Relaxed structures: amorphous Si0.7Tb0.3O1.59N0.18 on GaN

The learned potential PET-MAD made the insulator by melting and quenching. DFT then relaxed each cell, the stacks only partly.

A periodic stack with two interfaces, and hydrogen caps where the channel is cut (Ga120H18N129O75Si30Tb13), relaxed in r2SCAN:
385
Lattice="9.5674 5.5237 0 -9.5674 5.5237 0 0 0 47.387" pbc="T T T"
Ga 4.73 2.795 0.004
Ga -4.7 2.852 0.047
Ga -6.467 5.647 0.022
Ga 6.376 5.524 0.051
Ga 9.534 5.528 0.088
Ga -1.635 2.769 0.205
Ga -3.216 5.54 0.226
N -0.016 1.884 0.648
N -1.584 4.636 0.583
N 1.584 4.722 0.565
N -3.219 7.387 0.628
N -0.009 7.402 0.625
N 3.235 7.433 0.552
N -3.188 1.85 0.739
N 3.123 1.946 0.707
N -7.981 4.63 0.651
N 4.769 4.615 0.659
N 7.934 4.59 0.692
N -4.853 4.697 0.658
Ga 1.596 4.628 2.529
Ga 3.188 7.368 2.541
Ga 0.013 1.843 2.61
Ga 3.18 1.861 2.608
Ga -4.807 4.614 2.624
Ga -1.573 4.615 2.61
Ga 4.774 4.605 2.584
Ga -3.193 7.389 2.598
Ga -0.001 7.369 2.553
Ga -1.604 10.118 2.605
Ga 1.596 10.121 2.588
Ga 6.374 7.355 2.654
N 0 0 3.237
N -4.784 2.762 3.237
N -1.595 2.762 3.237
N 1.595 2.762 3.237
N 4.784 2.762 3.237
N -6.378 5.524 3.237
N -3.189 5.524 3.237
N 0 5.524 3.237
N 3.189 5.524 3.237
N 6.378 5.524 3.237
N -1.595 8.286 3.237
N 1.595 8.286 3.237
Ga 0 0 5.194
Ga -4.784 2.762 5.194
Ga -1.595 2.762 5.194
Ga 1.595 2.762 5.194
Ga 4.784 2.762 5.194
Ga -6.378 5.524 5.194
Ga -3.189 5.524 5.194
Ga 0 5.524 5.194
Ga 3.189 5.524 5.194
Ga 6.378 5.524 5.194
Ga -1.595 8.286 5.194
Ga 1.595 8.286 5.194
N -3.189 1.841 5.835
N 0 1.841 5.835
N 3.189 1.841 5.835
N -7.973 4.603 5.835
N -4.784 4.603 5.835
N -1.595 4.603 5.835
N 1.595 4.603 5.835
N 4.784 4.603 5.835
N 7.973 4.603 5.835
N -3.189 7.365 5.835
N 0 7.365 5.835
N 3.189 7.365 5.835
Ga -3.189 1.841 7.792
Ga 0 1.841 7.792
Ga 3.189 1.841 7.792
Ga -7.973 4.603 7.792
Ga -4.784 4.603 7.792
Ga -1.595 4.603 7.792
Ga 1.595 4.603 7.792
Ga 4.784 4.603 7.792
Ga 7.973 4.603 7.792
Ga -3.189 7.365 7.792
Ga 0 7.365 7.792
Ga 3.189 7.365 7.792
N 0 0 8.432
N -4.784 2.762 8.432
N -1.595 2.762 8.432
N 1.595 2.762 8.432
N 4.784 2.762 8.432
N -6.378 5.524 8.432
N -3.189 5.524 8.432
N 0 5.524 8.432
N 3.189 5.524 8.432
N 6.378 5.524 8.432
N -1.595 8.286 8.432
N 1.595 8.286 8.432
Ga 0 0 10.389
Ga -4.784 2.762 10.389
Ga -1.595 2.762 10.389
Ga 1.595 2.762 10.389
Ga 4.784 2.762 10.389
Ga -6.378 5.524 10.389
Ga -3.189 5.524 10.389
Ga 0 5.524 10.389
Ga 3.189 5.524 10.389
Ga 6.378 5.524 10.389
Ga -1.595 8.286 10.389
Ga 1.595 8.286 10.389
N -3.189 1.841 11.029
N 0 1.841 11.029
N 3.189 1.841 11.029
N -7.973 4.603 11.029
N -4.784 4.603 11.029
N -1.595 4.603 11.029
N 1.595 4.603 11.029
N 4.784 4.603 11.029
N 7.973 4.603 11.029
N -3.189 7.365 11.029
N 0 7.365 11.029
N 3.189 7.365 11.029
H -3.189 1.841 12.049
H 0 1.841 12.049
H 3.189 1.841 12.049
H -7.973 4.603 12.049
H -1.595 4.603 12.049
H 4.784 4.603 12.049
H -3.189 7.365 12.049
H 0 7.365 12.049
H 3.189 7.365 12.049
H -3.189 1.841 16.009
H 0 1.841 16.009
H 3.189 1.841 16.009
H -7.973 4.603 16.009
H -1.595 4.603 16.009
H 4.784 4.603 16.009
H -3.189 7.365 16.009
H 0 7.365 16.009
H 3.189 7.365 16.009
N -3.189 1.841 17.029
N 0 1.841 17.029
N 3.189 1.841 17.029
N -7.973 4.603 17.029
N -4.784 4.603 17.029
N -1.595 4.603 17.029
N 1.595 4.603 17.029
N 4.784 4.603 17.029
N 7.973 4.603 17.029
N -3.189 7.365 17.029
N 0 7.365 17.029
N 3.189 7.365 17.029
Ga 0 0 17.669
Ga -4.784 2.762 17.669
Ga -1.595 2.762 17.669
Ga 1.595 2.762 17.669
Ga 4.784 2.762 17.669
Ga -6.378 5.524 17.669
Ga -3.189 5.524 17.669
Ga 0 5.524 17.669
Ga 3.189 5.524 17.669
Ga 6.378 5.524 17.669
Ga -1.595 8.286 17.669
Ga 1.595 8.286 17.669
N 0 0 19.626
N -4.784 2.762 19.626
N -1.595 2.762 19.626
N 1.595 2.762 19.626
N 4.784 2.762 19.626
N -6.378 5.524 19.626
N -3.189 5.524 19.626
N 0 5.524 19.626
N 3.189 5.524 19.626
N 6.378 5.524 19.626
N -1.595 8.286 19.626
N 1.595 8.286 19.626
Ga -3.189 1.841 20.266
Ga 0 1.841 20.266
Ga 3.189 1.841 20.266
Ga -7.973 4.603 20.266
Ga -4.784 4.603 20.266
Ga -1.595 4.603 20.266
Ga 1.595 4.603 20.266
Ga 4.784 4.603 20.266
Ga 7.973 4.603 20.266
Ga -3.189 7.365 20.266
Ga 0 7.365 20.266
Ga 3.189 7.365 20.266
N -3.189 1.841 22.223
N 0 1.841 22.223
N 3.189 1.841 22.223
N -7.973 4.603 22.223
N -4.784 4.603 22.223
N -1.595 4.603 22.223
N 1.595 4.603 22.223
N 4.784 4.603 22.223
N 7.973 4.603 22.223
N -3.189 7.365 22.223
N 0 7.365 22.223
N 3.189 7.365 22.223
Ga 0 0 22.863
Ga -4.784 2.762 22.863
Ga -1.595 2.762 22.863
Ga 1.595 2.762 22.863
Ga 4.784 2.762 22.863
Ga -6.378 5.524 22.863
Ga -3.189 5.524 22.863
Ga 0 5.524 22.863
Ga 3.189 5.524 22.863
Ga 6.378 5.524 22.863
Ga -1.595 8.286 22.863
Ga 1.595 8.286 22.863
N 0 0 24.82
N -4.784 2.762 24.82
N -1.595 2.762 24.82
N 1.595 2.762 24.82
N 4.784 2.762 24.82
N -6.378 5.524 24.82
N -3.189 5.524 24.82
N 0 5.524 24.82
N 3.189 5.524 24.82
N 6.378 5.524 24.82
N -1.595 8.286 24.82
N 1.595 8.286 24.82
Ga -0.012 1.825 25.44
Ga -4.782 4.603 25.445
Ga -1.596 4.607 25.42
Ga 1.596 4.62 25.465
Ga 4.786 4.588 25.493
Ga -6.36 7.344 25.462
Ga -3.173 7.37 25.473
Ga -0.006 7.366 25.455
Ga 3.195 7.367 25.46
Ga 6.377 7.351 25.462
Ga -1.594 10.125 25.49
Ga 1.602 10.117 25.502
N -1.574 4.592 27.325
N 0.003 1.819 27.397
N -4.751 4.595 27.353
N -6.382 7.294 27.435
N 0.021 7.321 27.37
N 3.243 7.321 27.408
N 6.406 7.295 27.403
N -3.125 7.358 27.397
N -1.594 10.115 27.42
N 4.773 4.517 27.489
N 1.63 4.601 27.54
N 1.642 10.039 27.459
Ga 1.602 2.707 27.816
Ga -1.598 2.768 27.934
Ga -3.162 5.51 27.942
Ga 1.619 8.173 28.028
Ga -4.728 2.77 28.055
Ga -6.343 5.43 28.125
Ga -0.031 5.531 28.082
Ga 3.261 5.531 28.065
Ga 6.374 5.459 28.071
Ga -1.522 8.276 28.102
Ga -4.753 8.16 28.171
Ga 0.034 10.985 28.181
O -4.616 2.758 29.8
O -1.653 3.049 29.78
O -3.072 5.34 29.85
O 1.489 7.525 29.791
O -5.916 5.263 29.916
O -0.383 5.357 29.862
N -4.635 7.71 29.945
O -1.252 8.401 29.891
O 6.144 5.289 29.98
N -9.438 5.532 29.981
O 3.594 5.967 30.347
Si -1.664 4.581 30.406
Si -4.735 6.18 30.567
Tb -1.546 1.085 30.956
Si 2.371 6.928 31.029
Si 5.055 5.691 31.199
Tb -2.983 8.631 31.189
Tb 0.433 9.282 31.178
Tb -4.808 3.443 31.73
O 2.721 8.298 31.813
O -1.753 4.365 31.997
O 5.702 6.935 31.984
N -4.498 5.705 32.139
O 1.643 5.961 32.074
O -0.144 1.864 32.239
O 4.977 4.434 32.211
O -1.541 10.108 32.202
O -2.388 7.297 32.695
Si -3.505 6.356 33.362
Si -1.327 4.505 33.593
O 0.452 9.51 33.611
Si 1.584 5.717 33.726
Si -0.365 1.806 33.793
Si -1.066 10.033 33.77
O -0.009 5.338 33.9
O 2.559 4.533 34.155
O -2.648 5.193 34.248
O -1.287 3.047 34.25
O 8.399 6.023 34.336
O 1.09 1.807 34.453
Tb 4.506 3.769 34.453
O 1.913 7.069 34.528
N -4.336 7.054 34.645
O -6.295 4.945 34.828
O -1.938 9.096 34.767
Tb 1.807 8.99 35.317
Si -5.513 6.195 35.481
O 3.14 2.007 35.903
Si 1.544 1.928 35.969
N 5.719 4.697 36.168
Si -2.376 9.41 36.345
O 0.839 3.136 36.715
Tb -2.762 5.893 36.736
O -8.364 5.981 36.7
O -1.66 4.092 36.91
O -4.951 5.63 36.928
O -0.998 10.147 36.909
O -2.409 8.044 37.246
Si -0.162 0.245 37.645
Si -0.538 3.238 37.643
O 2.528 8.478 37.554
Si 5.037 4.972 37.691
O -0.957 1.62 37.822
O 4.21 6.389 37.819
O 3.877 3.794 37.892
Si 2.903 7.129 38.417
Tb -6.458 4.974 38.515
O 1.571 6.161 38.469
O 6.145 4.713 38.832
O 0.586 10.68 38.95
O -2.784 6.025 39.023
N -0.086 3.83 39.122
O -6.762 7.131 39.16
Si 3.358 3.129 39.252
Si 1.028 4.99 39.507
O -4.703 4.208 39.606
Tb -2.967 8.291 39.629
O 2.363 4.154 40.029
O 3.198 7.515 40.008
Si -3.402 5.045 40.159
O 4.534 2.88 40.358
Si -8.798 5.168 40.611
O -7.166 4.915 40.751
O 0.425 5.685 40.838
O -2.606 3.769 40.856
N -0.043 9.263 41.081
O 0.513 1.123 41.181
Tb -0.491 3.143 41.24
Tb 5.069 8.056 41.294
N -3.935 6.08 41.414
Tb 1.374 7.519 41.357
Tb -6.229 6.843 41.514
O 6.379 6.373 41.584
O -2.652 9.114 41.772
Si -1.071 9.098 42.385
Si 6.591 5.097 42.521
O 0.538 3.957 42.982
Si -3.753 5.707 43.014
O 2.511 8.118 43.045
O -4.014 4.065 43.244
O -0.634 7.722 43.208
N 8.143 4.963 43.292
O 5.265 4.827 43.439
O 2.547 2.349 43.64
O -5.118 6.373 43.648
O 1.224 10.286 43.8
O -0.009 1.649 43.872
O -2.504 6.092 43.931
O 4.957 7.29 43.937
Si 1.006 2.916 44.068
Si 9.419 5.603 44.218
Si 2.094 8.988 44.332
Si -4.551 3.259 44.56
Si -1.27 6.963 44.584
Si 4.928 5.799 44.701
Si -5.988 7.208 44.757
O -5.999 3.818 45.026
O -0.387 5.901 45.415
O 3.53 5.614 45.469
O -1.851 8.112 45.544
O 1.297 8.283 45.536
O 4.51 2.686 45.581
O 1.097 3.284 45.631
O 6.193 5.812 45.681
O -6.818 6.222 45.708
O 9.145 5.436 45.761
O -3.657 3.376 45.898
Ga 0.006 5.62 47.181
Ga 1.555 2.853 47.338
Ga 3.232 5.563 47.277
Ga -1.598 8.318 47.325
Ga 1.579 8.325 47.329

A periodic stack with two interfaces, and hydrogen caps where the channel is cut (Ga120H18N129O75Si30Tb13), relaxed in r2SCAN:
385
Lattice="9.5674 5.5237 0 -9.5674 5.5237 0 0 0 47.0541" pbc="T T T"
Ga -9.526 5.538 0.026
Ga -6.317 5.55 0.01
Ga 3.235 5.518 0.011
Ga -0.113 5.58 0.016
Ga -1.763 8.309 0.001
Ga -3.232 5.452 0.134
Ga 1.591 2.788 0.277
N 6.341 7.269 0.465
N -0.019 1.866 0.614
N 3.225 1.911 0.605
N -7.92 4.635 0.643
N 1.552 4.655 0.553
N -0.076 7.432 0.602
N 3.123 7.35 0.606
N -4.8 4.55 0.725
N -1.624 4.565 0.721
N 4.744 4.574 0.747
N -1.536 10.145 0.682
N -3.215 7.247 0.758
Ga 6.364 7.35 2.508
Ga -0.023 1.837 2.609
Ga -7.96 4.603 2.585
Ga -4.783 4.592 2.619
Ga -1.603 4.599 2.625
Ga 1.592 4.632 2.597
Ga 4.782 4.6 2.638
Ga 7.978 4.606 2.609
Ga -3.19 7.348 2.648
Ga -6.35 7.367 2.601
Ga -0.013 7.385 2.566
Ga 3.185 7.374 2.56
N 0 0 3.237
N -4.784 2.762 3.237
N -1.595 2.762 3.237
N 1.595 2.762 3.237
N 4.784 2.762 3.237
N -6.378 5.524 3.237
N -3.189 5.524 3.237
N 0 5.524 3.237
N 3.189 5.524 3.237
N 6.378 5.524 3.237
N -1.595 8.286 3.237
N 1.595 8.286 3.237
Ga 0 0 5.194
Ga -4.784 2.762 5.194
Ga -1.595 2.762 5.194
Ga 1.595 2.762 5.194
Ga 4.784 2.762 5.194
Ga -6.378 5.524 5.194
Ga -3.189 5.524 5.194
Ga 0 5.524 5.194
Ga 3.189 5.524 5.194
Ga 6.378 5.524 5.194
Ga -1.595 8.286 5.194
Ga 1.595 8.286 5.194
N -3.189 1.841 5.835
N 0 1.841 5.835
N 3.189 1.841 5.835
N -7.973 4.603 5.835
N -4.784 4.603 5.835
N -1.595 4.603 5.835
N 1.595 4.603 5.835
N 4.784 4.603 5.835
N 7.973 4.603 5.835
N -3.189 7.365 5.835
N 0 7.365 5.835
N 3.189 7.365 5.835
Ga -3.189 1.841 7.792
Ga 0 1.841 7.792
Ga 3.189 1.841 7.792
Ga -7.973 4.603 7.792
Ga -4.784 4.603 7.792
Ga -1.595 4.603 7.792
Ga 1.595 4.603 7.792
Ga 4.784 4.603 7.792
Ga 7.973 4.603 7.792
Ga -3.189 7.365 7.792
Ga 0 7.365 7.792
Ga 3.189 7.365 7.792
N 0 0 8.432
N -4.784 2.762 8.432
N -1.595 2.762 8.432
N 1.595 2.762 8.432
N 4.784 2.762 8.432
N -6.378 5.524 8.432
N -3.189 5.524 8.432
N 0 5.524 8.432
N 3.189 5.524 8.432
N 6.378 5.524 8.432
N -1.595 8.286 8.432
N 1.595 8.286 8.432
Ga 0 0 10.389
Ga -4.784 2.762 10.389
Ga -1.595 2.762 10.389
Ga 1.595 2.762 10.389
Ga 4.784 2.762 10.389
Ga -6.378 5.524 10.389
Ga -3.189 5.524 10.389
Ga 0 5.524 10.389
Ga 3.189 5.524 10.389
Ga 6.378 5.524 10.389
Ga -1.595 8.286 10.389
Ga 1.595 8.286 10.389
N -3.189 1.841 11.029
N 0 1.841 11.029
N 3.189 1.841 11.029
N -7.973 4.603 11.029
N -4.784 4.603 11.029
N -1.595 4.603 11.029
N 1.595 4.603 11.029
N 4.784 4.603 11.029
N 7.973 4.603 11.029
N -3.189 7.365 11.029
N 0 7.365 11.029
N 3.189 7.365 11.029
H -3.189 1.841 12.049
H 0 1.841 12.049
H 3.189 1.841 12.049
H -7.973 4.603 12.049
H -1.595 4.603 12.049
H 4.784 4.603 12.049
H -3.189 7.365 12.049
H 0 7.365 12.049
H 3.189 7.365 12.049
H -3.189 1.841 16.009
H 0 1.841 16.009
H 3.189 1.841 16.009
H -7.973 4.603 16.009
H -1.595 4.603 16.009
H 4.784 4.603 16.009
H -3.189 7.365 16.009
H 0 7.365 16.009
H 3.189 7.365 16.009
N -3.189 1.841 17.029
N 0 1.841 17.029
N 3.189 1.841 17.029
N -7.973 4.603 17.029
N -4.784 4.603 17.029
N -1.595 4.603 17.029
N 1.595 4.603 17.029
N 4.784 4.603 17.029
N 7.973 4.603 17.029
N -3.189 7.365 17.029
N 0 7.365 17.029
N 3.189 7.365 17.029
Ga 0 0 17.669
Ga -4.784 2.762 17.669
Ga -1.595 2.762 17.669
Ga 1.595 2.762 17.669
Ga 4.784 2.762 17.669
Ga -6.378 5.524 17.669
Ga -3.189 5.524 17.669
Ga 0 5.524 17.669
Ga 3.189 5.524 17.669
Ga 6.378 5.524 17.669
Ga -1.595 8.286 17.669
Ga 1.595 8.286 17.669
N 0 0 19.626
N -4.784 2.762 19.626
N -1.595 2.762 19.626
N 1.595 2.762 19.626
N 4.784 2.762 19.626
N -6.378 5.524 19.626
N -3.189 5.524 19.626
N 0 5.524 19.626
N 3.189 5.524 19.626
N 6.378 5.524 19.626
N -1.595 8.286 19.626
N 1.595 8.286 19.626
Ga -3.189 1.841 20.266
Ga 0 1.841 20.266
Ga 3.189 1.841 20.266
Ga -7.973 4.603 20.266
Ga -4.784 4.603 20.266
Ga -1.595 4.603 20.266
Ga 1.595 4.603 20.266
Ga 4.784 4.603 20.266
Ga 7.973 4.603 20.266
Ga -3.189 7.365 20.266
Ga 0 7.365 20.266
Ga 3.189 7.365 20.266
N -3.189 1.841 22.223
N 0 1.841 22.223
N 3.189 1.841 22.223
N -7.973 4.603 22.223
N -4.784 4.603 22.223
N -1.595 4.603 22.223
N 1.595 4.603 22.223
N 4.784 4.603 22.223
N 7.973 4.603 22.223
N -3.189 7.365 22.223
N 0 7.365 22.223
N 3.189 7.365 22.223
Ga 0 0 22.863
Ga -4.784 2.762 22.863
Ga -1.595 2.762 22.863
Ga 1.595 2.762 22.863
Ga 4.784 2.762 22.863
Ga -6.378 5.524 22.863
Ga -3.189 5.524 22.863
Ga 0 5.524 22.863
Ga 3.189 5.524 22.863
Ga 6.378 5.524 22.863
Ga -1.595 8.286 22.863
Ga 1.595 8.286 22.863
N 0 0 24.82
N -4.784 2.762 24.82
N -1.595 2.762 24.82
N 1.595 2.762 24.82
N 4.784 2.762 24.82
N -6.378 5.524 24.82
N -3.189 5.524 24.82
N 0 5.524 24.82
N 3.189 5.524 24.82
N 6.378 5.524 24.82
N -1.595 8.286 24.82
N 1.595 8.286 24.82
Ga 4.789 4.618 25.404
Ga -3.161 7.363 25.425
Ga 3.161 1.834 25.479
Ga -3.185 1.855 25.453
Ga -0.002 1.859 25.5
Ga -4.777 4.595 25.472
Ga -1.603 4.601 25.496
Ga 1.597 4.599 25.483
Ga 0.004 7.365 25.468
Ga 3.181 7.372 25.475
Ga -1.574 10.127 25.474
Ga 1.599 10.11 25.456
N 4.84 4.597 27.339
N -3.168 1.851 27.366
N -4.757 4.582 27.396
N 1.625 4.594 27.424
N -3.127 7.414 27.368
N -0.003 7.35 27.386
N 3.174 7.353 27.409
N 1.628 10.076 27.367
N -1.497 10.151 27.432
N 3.17 1.846 27.513
N 0.009 1.911 27.454
N -1.63 4.619 27.459
Ga -4.75 8.277 27.741
Ga 6.461 5.533 27.941
Ga 0.006 5.527 28.015
Ga 3.221 5.51 28.006
Ga -9.45 5.57 28.028
Ga 4.784 8.267 28.046
Ga -1.628 2.772 28.112
Ga -6.388 5.458 28.071
Ga -3.218 5.576 28.071
Ga -1.532 8.306 28.099
Ga 1.585 8.252 28.1
Ga 1.574 2.799 28.247
O -8.604 5.96 29.618
O -6.108 5.171 29.818
O 3.739 5.32 29.769
O -0.011 5.42 29.82
O 6.383 5.596 29.773
O -3.627 6.186 29.754
O 4.783 7.805 29.806
O -1.798 2.706 29.945
O 1.324 8.11 29.896
O -1.373 8.434 29.916
O 1.616 3.286 30.083
Si 4.958 6.306 30.313
Si -4.876 5.725 30.666
Si 0.805 4.505 30.842
Si -0.003 8.273 30.806
Si -8.749 5.704 31.192
Si -1.277 2.524 31.431
O 0.081 9.802 31.485
O -0.44 1.149 31.592
O -5.4 6.965 31.627
O -4.346 4.575 31.656
O -0.433 3.863 31.842
Tb 3.72 3.983 31.831
Tb 7.263 5.148 31.941
O 1.794 5.207 31.879
O 5.065 5.935 31.856
O -0.15 7.23 32.023
O -7.639 6.011 32.293
O 5.879 3.445 32.37
O -2.325 2.067 32.632
Tb -1.439 5.75 33.001
Si -6.299 6.629 33.048
Si -4.782 4.166 33.172
O 3.775 8.438 33.268
Tb 2.304 6.841 33.531
N 3.126 2.603 33.735
O 3.604 5.104 33.815
Si -3.048 8.605 33.809
N -1.639 9.528 33.809
N -3.214 4.179 33.921
N -5.627 5.415 34.017
O -2.865 7.025 34.119
Si -2.561 2.667 34.19
O 0.97 8.399 34.455
O -0.14 5.285 34.639
Si 3.754 3.788 34.705
Si -0.404 9.156 34.879
O -1.131 2.838 34.97
O 5.435 3.647 34.977
O 6.04 7.126 34.972
Tb -6.892 4.05 35.572
O 0.383 10.539 35.622
Si -0.61 4.205 35.747
Tb -3.929 5.617 35.685
O 3.305 7.259 35.678
Si 4.853 7.524 36.06
O 3.225 4.124 36.2
O -4.713 3.604 36.279
N -1.097 8.695 36.403
O -1.869 4.757 36.646
O 0.604 3.784 36.788
O -6.107 5.717 36.916
Tb 6.436 3.836 37.047
O -4.333 7.499 37.068
Si -0.231 10.012 37.078
Si 2.121 3.893 37.354
O 5.381 6.722 37.448
Si -5.706 6.975 37.785
O 8.178 5.262 37.898
O 1.193 9.811 37.918
O 2.663 2.528 38.07
O 2.189 5.137 38.391
Tb -1.96 4.8 38.881
Si 5.352 7.25 39.015
O -3.91 3.323 39.144
O -0.679 6.445 39.099
O -5.117 6.592 39.313
O -3.23 8.662 39.327
O 3.85 6.885 39.567
Si 1.297 9.891 39.567
Si 2.692 5.774 39.789
Tb 7.888 4.68 40.012
O 6.333 6.359 39.991
O 0.178 8.736 39.978
O -9.091 5.664 40.076
Si -4.015 7.518 40.182
O -6.876 4.12 40.27
Si 0.047 7.139 40.307
O -1.019 3.897 40.538
O 1.534 6.567 40.604
O 3.171 4.566 40.72
Tb -4.844 4.606 40.793
N -3.116 6.229 40.845
O -4.849 8.213 41.38
O 2.095 2.223 41.697
Si 3.246 3.293 41.718
O -0.748 7.197 41.737
O -3.347 3.243 41.778
Si -1.746 3.625 41.928
O 8.049 5.26 42.024
Tb 0.489 0.864 42.128
Si -2.145 6.516 42.226
Tb 6.432 6.621 42.245
O -1.169 2.287 42.632
N -1.765 5.005 42.989
O 4.171 6.51 42.959
O -5.294 4.701 43.065
O 1.206 9.908 43.078
O 3.333 3.921 43.241
O -2.863 7.572 43.302
Tb 2.959 8.361 43.474
O 5.837 4.676 43.605
Si 4.212 5.13 43.814
Si -2.751 8.948 44.165
O -1.148 9.167 44.292
Si 0.374 9.679 44.43
Si -4.873 4.794 44.638
Si -1.712 4.756 44.65
N -5.218 3.225 45.164
O -1.539 3.245 45.215
O -3.279 5.236 45.216
O 1.298 8.506 45.176
O -9.28 5.545 45.268
O 3.762 5.453 45.318
O -0.667 5.775 45.346
O -5.738 5.964 45.377
N -3.216 8.983 45.824
Ga 4.704 8.279 46.91
Ga -1.638 2.777 46.985
Ga 6.356 5.301 47.041
Ga -4.646 8.306 47.021
Ga 1.554 8.319 47.028
